Relaxed structures from a DFT study of S at the Σ9 (221)[1-10] symmetric tilt grain boundary in bcc Mo

They can include metastable forms and reference structures, such as a clean host or a free molecule. Learned potentials proposed many of the starting structures, and made any amorphous part.

A periodic cell (143 Mo and 1 S atoms), relaxed in r2SCAN with the first 21 atoms held:
144
Lattice="6.6838 6.6838 0 -6.6838 6.6838 0 0 0 25.7116" pbc="T T T"
Mo -2.228 5.874 0.525
Mo 2.228 5.874 0.525
Mo 0 12.558 0.525
Mo 0 4.36 0.55
Mo -2.228 11.044 0.55
Mo 2.228 11.044 0.55
Mo -2.228 2.847 0.97
Mo 2.228 2.847 0.97
Mo 0 9.531 0.97
Mo 0 1.44 1.784
Mo -2.228 8.124 1.784
Mo 2.228 8.124 1.784
Mo -2.228 5.255 23.908
Mo 2.228 5.255 23.908
Mo 0 11.939 23.908
Mo -4.456 6.87 24.622
Mo 0 6.87 24.622
Mo 4.456 6.87 24.622
Mo 0 1.664 24.924
Mo -2.228 8.348 24.924
Mo 2.228 8.348 24.924
Mo -4.455 6.616 2.273
Mo 0 6.618 2.271
Mo 4.455 6.618 2.27
Mo -2.227 5.052 2.832
Mo 2.228 5.055 2.834
Mo -0.002 11.737 2.832
Mo 0 3.607 3.243
Mo -2.228 10.291 3.242
Mo 2.228 10.291 3.242
Mo -4.456 8.814 3.794
Mo 0 8.812 3.797
Mo 4.457 8.812 3.797
Mo -0.002 0.66 4.356
Mo -2.227 7.343 4.357
Mo 2.227 7.345 4.356
Mo -4.456 5.843 4.858
Mo 0.001 5.842 4.864
Mo 4.454 5.843 4.864
Mo -2.228 4.352 5.38
Mo 2.228 4.356 5.379
Mo -0.002 11.037 5.38
Mo 0.001 2.872 5.905
Mo -2.229 9.555 5.905
Mo 2.228 9.553 5.905
Mo -4.457 8.074 6.421
Mo 0.002 8.072 6.426
Mo 4.452 8.072 6.426
Mo -2.223 6.583 6.952
Mo 2.228 6.587 6.963
Mo -0.006 13.267 6.952
Mo -4.455 5.096 7.483
Mo 0.004 5.102 7.486
Mo 4.453 5.103 7.486
Mo -2.219 3.608 7.99
Mo 2.228 3.622 7.997
Mo -0.009 10.292 7.99
Mo -0.005 2.14 8.518
Mo -2.224 8.824 8.518
Mo 2.228 8.81 8.522
Mo -4.457 7.352 9.001
Mo -0.005 7.321 9.062
Mo 4.461 7.32 9.064
Mo -2.226 5.848 9.563
Mo 2.228 5.852 9.584
Mo -0.003 12.532 9.563
Mo 2.228 11.049 10.039
Mo -0.01 4.375 10.142
Mo -2.219 11.058 10.143
Mo -2.239 2.879 10.635
Mo 2.227 2.909 10.605
Mo 0.009 9.563 10.634
Mo -0.004 1.476 11.052
Mo 2.228 8.126 11.052
Mo -2.223 8.16 11.051
Mo -4.456 6.66 11.548
Mo -0.018 6.497 11.724
Mo 4.475 6.496 11.727
Mo -2.262 5.031 12.056
Mo 2.227 5.045 12.069
Mo 0.034 11.716 12.055
Mo 0.002 0.784 13.378
Mo -2.191 2.216 13.398
Mo 2.228 2.333 13.402
S -4.456 5.138 13.4
Mo 2.228 7.447 13.395
Mo -2.231 7.466 13.378
Mo -0.039 8.897 13.396
Mo -0.015 3.802 13.855
Mo -2.217 10.489 13.852
Mo -2.227 5.18 14.721
Mo 2.227 5.199 14.658
Mo -0.002 11.865 14.719
Mo -0.018 6.717 15.144
Mo 4.473 6.717 15.145
Mo -4.456 6.746 15.223
Mo 0.01 1.618 15.699
Mo -2.24 8.302 15.7
Mo 2.227 8.3 15.71
Mo -2.234 3.043 16.149
Mo 2.227 3.062 16.137
Mo 0.005 9.727 16.148
Mo 0.005 4.543 16.672
Mo 4.451 4.544 16.672
Mo -4.456 4.531 16.754
Mo 2.226 6.027 17.215
Mo -2.227 6.015 17.256
Mo -0.004 12.698 17.254
Mo -0.012 7.51 17.745
Mo 4.466 7.51 17.746
Mo -4.457 7.535 17.775
Mo 0 2.326 18.265
Mo -2.23 9.011 18.264
Mo 2.227 8.996 18.272
Mo -2.215 3.805 18.802
Mo 2.228 3.811 18.796
Mo -0.014 10.489 18.803
Mo -4.457 5.29 19.308
Mo 0.009 5.295 19.309
Mo 4.445 5.295 19.309
Mo -2.226 6.787 19.849
Mo 2.227 6.79 19.843
Mo -0.004 0.102 19.85
Mo -4.456 8.27 20.369
Mo -0.001 8.27 20.371
Mo 4.457 8.27 20.37
Mo 0 3.083 20.887
Mo -2.23 9.767 20.887
Mo 2.227 9.766 20.882
Mo -2.23 4.561 21.396
Mo 2.227 4.559 21.399
Mo 0 11.245 21.396
Mo 0.001 6.061 21.946
Mo 4.454 6.061 21.946
Mo -4.456 6.063 21.953
Mo -0.001 0.857 22.454
Mo -2.228 7.541 22.454
Mo 2.228 7.539 22.453
Mo -2.23 2.338 23.021
Mo 2.227 2.341 23.026
Mo 0.001 9.022 23.021
Mo -0.002 3.825 23.502
Mo -2.228 10.509 23.501
Mo 2.227 10.508 23.501

A slab (144 Mo and 1 S atoms), relaxed in r2SCAN with the first 21 atoms held:
145
Lattice="6.6838 6.6838 0 -6.6838 6.6838 0 0 0 37.46" pbc="T T F"
Mo -2.228 5.254 17.166
Mo 2.228 5.254 17.166
Mo 0 11.938 17.166
Mo -4.456 6.879 17.912
Mo 0 6.879 17.912
Mo 4.456 6.879 17.912
Mo 0 1.674 18.195
Mo -2.228 8.359 18.195
Mo 2.228 8.358 18.195
Mo 0 4.345 19.529
Mo -2.228 5.859 19.489
Mo 2.228 5.86 19.489
Mo -2.228 11.029 19.529
Mo 2.228 11.029 19.529
Mo 0 12.543 19.489
Mo -2.228 2.831 19.951
Mo 2.228 2.831 19.951
Mo 0 9.515 19.951
Mo 0 1.417 20.765
Mo -2.228 8.102 20.765
Mo 2.228 8.101 20.765
Mo 0 0.93 6.494
Mo -2.228 7.614 6.494
Mo 2.228 7.614 6.494
Mo -2.228 2.351 6.952
Mo 2.228 2.351 6.952
Mo 0 9.035 6.952
Mo 0 3.866 7.424
Mo -2.228 10.549 7.424
Mo 2.228 10.549 7.424
Mo -2.228 5.332 7.859
Mo 2.228 5.332 7.859
Mo 0 12.015 7.859
Mo -4.456 6.793 8.3
Mo 0 6.793 8.3
Mo 4.456 6.793 8.3
Mo 0 1.589 8.869
Mo -2.228 8.273 8.869
Mo 2.228 8.273 8.869
Mo -2.228 3.067 9.407
Mo 2.228 3.067 9.407
Mo 0 9.751 9.407
Mo -4.456 4.558 9.911
Mo 0 4.558 9.911
Mo 4.456 4.558 9.911
Mo -2.228 6.05 10.451
Mo 2.228 6.05 10.451
Mo 0 12.734 10.451
Mo -4.456 7.54 10.978
Mo 0 7.54 10.978
Mo 4.456 7.54 10.978
Mo 0 2.345 11.539
Mo -2.228 9.029 11.539
Mo 2.228 9.029 11.539
Mo -2.228 3.834 12.051
Mo 2.228 3.834 12.051
Mo 0 10.518 12.051
Mo -4.456 5.326 12.56
Mo 0 5.326 12.56
Mo 4.456 5.326 12.56
Mo 0 0.124 13.099
Mo -2.228 6.808 13.099
Mo 2.228 6.807 13.099
Mo -4.456 8.285 13.627
Mo 0 8.284 13.627
Mo 4.456 8.284 13.627
Mo 0 3.094 14.13
Mo -2.228 9.778 14.13
Mo 2.228 9.778 14.13
Mo -2.228 4.568 14.646
Mo 2.228 4.568 14.645
Mo 0 11.252 14.646
Mo -4.456 6.059 15.197
Mo 0 6.06 15.197
Mo 4.456 6.06 15.197
Mo 0 0.858 15.713
Mo -2.228 7.542 15.713
Mo 2.228 7.542 15.712
Mo -2.228 2.339 16.265
Mo 2.228 2.339 16.265
Mo 0 9.023 16.265
Mo -2.228 10.512 16.75
Mo 0 3.828 16.75
Mo 2.228 10.512 16.75
Mo -4.456 6.59 21.27
Mo -0.001 6.59 21.271
Mo 4.457 6.59 21.271
Mo -2.229 5.025 21.811
Mo 2.228 5.025 21.812
Mo 0.001 11.709 21.812
Mo 0 3.575 22.233
Mo -2.228 10.259 22.233
Mo 2.228 10.258 22.231
Mo -4.456 8.778 22.794
Mo 0.002 8.778 22.793
Mo 4.454 8.778 22.792
Mo 2.228 7.314 23.35
Mo 0 0.629 23.352
Mo -2.228 7.313 23.352
Mo -4.456 5.81 23.848
Mo -0.001 5.811 23.844
Mo 4.457 5.811 23.845
Mo -2.23 4.327 24.366
Mo 2.229 4.327 24.369
Mo 0.001 11.011 24.366
Mo -0.007 2.847 24.891
Mo -2.221 9.529 24.891
Mo 2.228 9.532 24.899
Mo -4.456 8.041 25.417
Mo 0 8.043 25.418
Mo 4.457 8.043 25.418
Mo -2.227 6.553 25.938
Mo 2.227 6.555 25.934
Mo 0.002 13.236 25.937
Mo -4.456 5.061 26.489
Mo -0.007 5.066 26.486
Mo 4.463 5.066 26.488
Mo -2.224 3.565 27.012
Mo 2.224 3.584 26.974
Mo -0.003 10.248 27.014
Mo 0.003 2.084 27.561
Mo -2.236 8.769 27.56
Mo 2.229 8.764 27.556
Mo -4.452 7.266 28.057
Mo -0.008 7.272 28.071
Mo 4.465 7.272 28.068
Mo -2.252 5.803 28.616
Mo 2.227 5.793 28.592
Mo 0.02 12.483 28.616
Mo -0.004 4.321 29.139
Mo 2.226 10.946 29.143
Mo -2.224 11.006 29.123
Mo -2.217 2.846 29.613
Mo 2.221 2.898 29.565
Mo -0.016 9.524 29.611
Mo -0.02 1.386 30.087
Mo 2.226 8.043 30.052
Mo -2.22 8.062 30.119
Mo 0.014 6.534 30.517
Mo 4.44 6.536 30.509
Mo -4.47 6.544 30.571
Mo -2.257 5.102 30.97
Mo 2.236 5.12 31
Mo 0.035 11.799 30.973
S -4.146 8.641 31.765

A slab (144 Mo and 1 S atoms), relaxed in r2SCAN with the first 21 atoms held:
145
Lattice="6.6838 6.6838 0 -6.6838 6.6838 0 0 0 37.46" pbc="T T F"
Mo -2.228 5.254 17.166
Mo 2.228 5.254 17.166
Mo 0 11.938 17.166
Mo -4.456 6.879 17.912
Mo 0 6.879 17.912
Mo 4.456 6.879 17.912
Mo 0 1.674 18.195
Mo -2.228 8.359 18.195
Mo 2.228 8.358 18.195
Mo 0 4.345 19.529
Mo -2.228 5.859 19.489
Mo 2.228 5.86 19.489
Mo -2.228 11.029 19.529
Mo 2.228 11.029 19.529
Mo 0 12.543 19.489
Mo -2.228 2.831 19.951
Mo 2.228 2.831 19.951
Mo 0 9.515 19.951
Mo 0 1.417 20.765
Mo -2.228 8.102 20.765
Mo 2.228 8.101 20.765
Mo 0 0.93 6.494
Mo -2.228 7.614 6.494
Mo 2.228 7.614 6.494
Mo -2.228 2.351 6.952
Mo 2.228 2.351 6.952
Mo 0 9.035 6.952
Mo 0 3.866 7.424
Mo -2.228 10.549 7.424
Mo 2.228 10.549 7.424
Mo -2.228 5.332 7.859
Mo 2.228 5.332 7.859
Mo 0 12.016 7.859
Mo -4.456 6.793 8.299
Mo 0 6.793 8.299
Mo 4.456 6.793 8.299
Mo 0 1.589 8.868
Mo -2.228 8.273 8.868
Mo 2.228 8.273 8.868
Mo -2.228 3.067 9.406
Mo 2.228 3.067 9.406
Mo 0 9.751 9.406
Mo -4.456 4.558 9.911
Mo 0 4.558 9.911
Mo 4.456 4.558 9.911
Mo -2.228 6.051 10.45
Mo 2.228 6.051 10.45
Mo 0 12.734 10.45
Mo -4.456 7.54 10.977
Mo 0 7.54 10.977
Mo 4.456 7.54 10.977
Mo 0 2.345 11.538
Mo -2.228 9.029 11.538
Mo 2.228 9.029 11.538
Mo -2.228 3.834 12.051
Mo 2.228 3.834 12.051
Mo 0 10.517 12.051
Mo -4.456 5.326 12.56
Mo 0 5.326 12.56
Mo 4.456 5.326 12.56
Mo 0 0.123 13.098
Mo -2.228 6.807 13.099
Mo 2.228 6.807 13.098
Mo -4.456 8.284 13.627
Mo 0 8.284 13.627
Mo 4.456 8.284 13.627
Mo 0 3.094 14.129
Mo -2.228 9.778 14.129
Mo 2.228 9.778 14.129
Mo -2.228 4.568 14.645
Mo 2.228 4.568 14.645
Mo 0 11.252 14.645
Mo -4.456 6.059 15.197
Mo 0 6.059 15.197
Mo 4.456 6.06 15.197
Mo 0 0.858 15.712
Mo -2.228 7.542 15.712
Mo 2.228 7.542 15.712
Mo -2.228 2.339 16.265
Mo 2.228 2.338 16.264
Mo 0 9.022 16.264
Mo 0 3.828 16.748
Mo -2.228 10.512 16.748
Mo 2.228 10.511 16.748
Mo -4.455 6.59 21.267
Mo 0 6.59 21.267
Mo 4.456 6.59 21.266
Mo -2.227 5.025 21.811
Mo 2.228 5.026 21.814
Mo 0.001 11.71 21.814
Mo 0 3.574 22.23
Mo -2.228 10.26 22.228
Mo 2.229 10.258 22.23
Mo -4.454 8.779 22.798
Mo -0.001 8.779 22.798
Mo 4.456 8.778 22.795
Mo 0 0.628 23.347
Mo 2.229 7.311 23.347
Mo -2.227 7.312 23.351
Mo -4.454 5.809 23.849
Mo 0 5.808 23.849
Mo 4.457 5.812 23.849
Mo -2.227 4.323 24.36
Mo 2.229 4.323 24.359
Mo 0 11.007 24.359
Mo 0.002 2.845 24.899
Mo -2.227 9.53 24.904
Mo 2.227 9.529 24.899
Mo -4.46 8.039 25.41
Mo 0.006 8.038 25.41
Mo 4.457 8.04 25.409
Mo 2.226 6.549 25.936
Mo -2.227 6.553 25.93
Mo 0.004 13.233 25.936
Mo -4.452 5.064 26.49
Mo -0.001 5.064 26.49
Mo 4.457 5.067 26.49
Mo -2.227 3.566 26.997
Mo 2.225 3.572 27.018
Mo 0.005 10.256 27.018
Mo 0.015 2.072 27.542
Mo -2.226 8.775 27.514
Mo 2.216 8.756 27.541
Mo -4.431 7.277 28.086
Mo -0.022 7.277 28.085
Mo 4.457 7.266 28.061
Mo -2.226 5.78 28.578
Mo 2.205 5.808 28.607
Mo 0.026 12.492 28.608
Mo -0.005 4.32 29.188
Mo -2.227 11.017 29.162
Mo 2.237 11.003 29.188
Mo -2.227 2.753 29.554
Mo 2.232 2.864 29.592
Mo -0.002 9.548 29.591
Mo 0.033 1.379 30.053
Mo 2.197 8.062 30.053
Mo -2.227 8.194 30.076
Mo 4.457 6.543 30.52
Mo -4.423 6.56 30.591
Mo -0.031 6.561 30.591
Mo -2.225 4.942 30.891
Mo 2.21 5.126 30.973
Mo 0.02 11.81 30.973
S -2.226 6.996 32.169

A slab (143 Mo and 1 S atoms), relaxed in r2SCAN with the first 21 atoms held:
144
Lattice="6.6838 6.6838 0 -6.6838 6.6838 0 0 0 37.46" pbc="T T F"
Mo -2.228 5.254 17.166
Mo 2.228 5.254 17.166
Mo 0 11.938 17.166
Mo -4.456 6.879 17.912
Mo 0 6.879 17.912
Mo 4.456 6.879 17.912
Mo 0 1.674 18.195
Mo -2.228 8.359 18.195
Mo 2.228 8.358 18.195
Mo 0 4.345 19.529
Mo -2.228 5.859 19.489
Mo 2.228 5.86 19.489
Mo -2.228 11.029 19.529
Mo 2.228 11.029 19.529
Mo 0 12.543 19.489
Mo -2.228 2.831 19.951
Mo 2.228 2.831 19.951
Mo 0 9.515 19.951
Mo 0 1.417 20.765
Mo -2.228 8.102 20.765
Mo 2.228 8.101 20.765
Mo 0.059 0.96 6.495
S 2.722 7.416 6.539
Mo -2.264 7.594 6.507
Mo 2.227 2.349 6.97
Mo -2.129 2.356 6.983
Mo -0.087 9.078 6.989
Mo 0.017 3.908 7.411
Mo -2.18 10.511 7.44
Mo 2.204 10.582 7.432
Mo 2.203 5.345 7.844
Mo -2.217 5.324 7.86
Mo -0.005 12.038 7.865
Mo -4.454 6.771 8.312
Mo -0.024 6.804 8.333
Mo 4.469 6.772 8.308
Mo 2.207 8.289 8.845
Mo 0.007 1.601 8.88
Mo -2.242 8.269 8.89
Mo -2.209 3.068 9.411
Mo 2.222 3.058 9.423
Mo -0.006 9.747 9.415
Mo -4.457 4.54 9.894
Mo 0.005 4.559 9.918
Mo 4.455 4.555 9.92
Mo 2.23 6.048 10.44
Mo -2.219 6.047 10.455
Mo -0.006 12.734 10.451
Mo -4.456 7.521 10.984
Mo 0.007 7.536 10.971
Mo 4.443 7.537 10.957
Mo 0.001 2.344 11.54
Mo -2.23 9.031 11.544
Mo 2.232 9.027 11.524
Mo -2.231 3.832 12.049
Mo 2.227 3.83 12.048
Mo 0.004 10.514 12.056
Mo -4.456 5.318 12.566
Mo 0.003 5.325 12.566
Mo 4.454 5.326 12.561
Mo -0.006 0.124 13.098
Mo -2.223 6.807 13.1
Mo 2.228 6.804 13.09
Mo -4.455 8.284 13.63
Mo 0.007 8.289 13.624
Mo 4.454 8.286 13.626
Mo 0 3.095 14.129
Mo -2.228 9.777 14.131
Mo 2.23 9.778 14.137
Mo -2.227 4.568 14.647
Mo 2.23 4.567 14.646
Mo 0 11.252 14.647
Mo -4.456 6.062 15.193
Mo 0.003 6.06 15.197
Mo 4.454 6.06 15.198
Mo 0 0.857 15.711
Mo -2.226 7.541 15.711
Mo 2.228 7.543 15.712
Mo -2.224 2.338 16.268
Mo 2.228 2.338 16.267
Mo -0.003 9.022 16.268
Mo 0 3.827 16.747
Mo -2.228 10.511 16.749
Mo 2.228 10.511 16.744
Mo -4.456 6.59 21.27
Mo 0 6.59 21.269
Mo 4.456 6.59 21.269
Mo -2.228 5.025 21.813
Mo 2.228 5.025 21.812
Mo -0.001 11.709 21.813
Mo 0 3.574 22.231
Mo -2.229 10.257 22.231
Mo 2.228 10.258 22.23
Mo -4.456 8.777 22.796
Mo 0 8.778 22.796
Mo 4.455 8.778 22.796
Mo -0.001 0.628 23.349
Mo -2.228 7.312 23.349
Mo 2.228 7.312 23.349
Mo -4.457 5.809 23.847
Mo -0.001 5.809 23.847
Mo 4.455 5.809 23.847
Mo -2.229 4.324 24.363
Mo 2.227 4.324 24.363
Mo -0.001 11.008 24.363
Mo -0.001 2.847 24.899
Mo -2.229 9.531 24.899
Mo 2.227 9.531 24.899
Mo -4.457 8.04 25.414
Mo -0.001 8.04 25.414
Mo 4.455 8.04 25.414
Mo -2.229 6.548 25.931
Mo 2.227 6.548 25.931
Mo -0.001 13.232 25.931
Mo -4.457 5.059 26.486
Mo -0.001 5.059 26.486
Mo 4.455 5.059 26.486
Mo -2.229 3.568 27.018
Mo 2.227 3.568 27.018
Mo -0.001 10.252 27.018
Mo -0.001 2.079 27.551
Mo -2.229 8.763 27.551
Mo 2.227 8.763 27.551
Mo -4.457 7.268 28.061
Mo -0.001 7.268 28.061
Mo 4.455 7.268 28.061
Mo -2.229 5.792 28.597
Mo 2.227 5.792 28.597
Mo -0.001 12.476 28.597
Mo -0.002 4.311 29.167
Mo -2.229 10.995 29.167
Mo 2.227 10.995 29.167
Mo -2.229 2.853 29.606
Mo 2.227 2.853 29.606
Mo -0.002 9.537 29.606
Mo -0.002 1.385 30.042
Mo -2.229 8.069 30.042
Mo 2.226 8.069 30.042
Mo -4.458 6.558 30.513
Mo -0.002 6.558 30.513
Mo 4.454 6.558 30.512
Mo -2.23 5.131 30.969
Mo 2.226 5.131 30.969
Mo -0.002 11.815 30.969

A slab (143 Mo and 1 S atoms), relaxed in r2SCAN with the first 21 atoms held:
144
Lattice="6.6838 6.6838 0 -6.6838 6.6838 0 0 0 37.46" pbc="T T F"
Mo -2.228 5.254 17.166
Mo 2.228 5.254 17.166
Mo 0 11.938 17.166
Mo -4.456 6.879 17.912
Mo 0 6.879 17.912
Mo 4.456 6.879 17.912
Mo 0 1.674 18.195
Mo -2.228 8.359 18.195
Mo 2.228 8.358 18.195
Mo 0 4.345 19.529
Mo -2.228 5.859 19.489
Mo 2.228 5.86 19.489
Mo -2.228 11.029 19.529
Mo 2.228 11.029 19.529
Mo 0 12.543 19.489
Mo -2.228 2.831 19.951
Mo 2.228 2.831 19.951
Mo 0 9.515 19.951
Mo 0 1.417 20.765
Mo -2.228 8.102 20.765
Mo 2.228 8.101 20.765
Mo 0.007 0.913 6.517
Mo -2.234 7.597 6.517
Mo 2.228 2.335 6.962
Mo -2.147 2.404 6.985
Mo -0.081 9.088 6.985
Mo -0.023 3.862 7.436
Mo -2.205 10.545 7.436
Mo 2.228 10.545 7.451
Mo 2.228 5.313 7.91
Mo -2.225 5.353 7.871
Mo -0.002 12.037 7.871
Mo -4.456 6.795 8.329
Mo 0.031 6.798 8.33
Mo 4.425 6.798 8.33
Mo 2.228 8.268 8.772
Mo 0.003 1.59 8.885
Mo -2.231 8.274 8.885
Mo -2.219 3.06 9.407
Mo 2.228 3.081 9.405
Mo -0.009 9.744 9.407
Mo -4.456 4.544 9.896
Mo -0.016 4.56 9.927
Mo 4.472 4.56 9.927
Mo 2.228 6.051 10.442
Mo -2.224 6.049 10.458
Mo -0.004 12.733 10.458
Mo -4.456 7.525 10.986
Mo 0.009 7.537 10.967
Mo 4.448 7.537 10.967
Mo 0.003 2.348 11.541
Mo -2.231 9.032 11.541
Mo 2.228 9.022 11.501
Mo 2.228 3.833 12.047
Mo -2.233 3.831 12.055
Mo 0.005 10.515 12.055
Mo -4.456 5.318 12.564
Mo 0.001 5.326 12.566
Mo 4.455 5.326 12.566
Mo -0.006 0.126 13.1
Mo -2.222 6.81 13.1
Mo 2.228 6.805 13.093
Mo -4.456 8.282 13.633
Mo 0.007 8.288 13.62
Mo 4.449 8.288 13.62
Mo 0.001 3.095 14.13
Mo -2.229 9.779 14.13
Mo 2.228 9.778 14.14
Mo -2.229 4.568 14.646
Mo 2.228 4.568 14.646
Mo 0.001 11.252 14.646
Mo -4.456 6.062 15.192
Mo 0.002 6.059 15.198
Mo 4.454 6.059 15.198
Mo -0.003 0.857 15.711
Mo -2.225 7.541 15.711
Mo 2.228 7.542 15.71
Mo -2.226 2.336 16.268
Mo 2.228 2.337 16.268
Mo -0.002 9.02 16.268
Mo 0 3.827 16.748
Mo -2.228 10.511 16.747
Mo 2.228 10.511 16.745
Mo -4.456 6.589 21.266
Mo 0.001 6.59 21.267
Mo 4.455 6.59 21.267
Mo -2.227 5.027 21.814
Mo 2.228 5.025 21.811
Mo -0.001 11.711 21.814
Mo 0 3.574 22.23
Mo -2.228 10.258 22.23
Mo 2.228 10.26 22.227
Mo -4.456 8.778 22.796
Mo 0.001 8.78 22.798
Mo 4.455 8.78 22.798
Mo 0 0.628 23.347
Mo -2.228 7.312 23.347
Mo 2.228 7.313 23.351
Mo -4.456 5.812 23.849
Mo 0.001 5.809 23.849
Mo 4.455 5.809 23.849
Mo -2.228 4.324 24.359
Mo 2.228 4.323 24.36
Mo 0.001 11.008 24.359
Mo -0.002 2.846 24.899
Mo -2.226 9.53 24.899
Mo 2.228 9.531 24.904
Mo -4.456 8.04 25.41
Mo -0.005 8.039 25.41
Mo 4.461 8.039 25.41
Mo -2.225 6.55 25.936
Mo 2.228 6.554 25.93
Mo -0.003 13.234 25.936
Mo -4.456 5.068 26.49
Mo 0.002 5.065 26.49
Mo 4.453 5.065 26.49
Mo -2.224 3.573 27.018
Mo 2.228 3.567 26.997
Mo -0.004 10.257 27.018
Mo -0.014 2.073 27.542
Mo -2.214 8.757 27.542
Mo 2.228 8.776 27.514
Mo -4.456 7.267 28.061
Mo 0.024 7.278 28.085
Mo 4.433 7.278 28.085
Mo -2.203 5.809 28.608
Mo 2.228 5.781 28.578
Mo -0.025 12.493 28.608
Mo 0.007 4.32 29.188
Mo -2.235 11.004 29.188
Mo 2.228 11.018 29.162
Mo 2.228 2.754 29.554
Mo -2.231 2.865 29.592
Mo 0.004 9.548 29.592
Mo -0.032 1.379 30.053
Mo -2.196 8.063 30.053
Mo 2.228 8.194 30.076
Mo -4.456 6.544 30.52
Mo 0.032 6.561 30.591
Mo 4.424 6.562 30.592
Mo 2.229 4.942 30.891
Mo -2.208 5.127 30.973
Mo -0.019 11.811 30.973
S 2.23 6.997 32.169
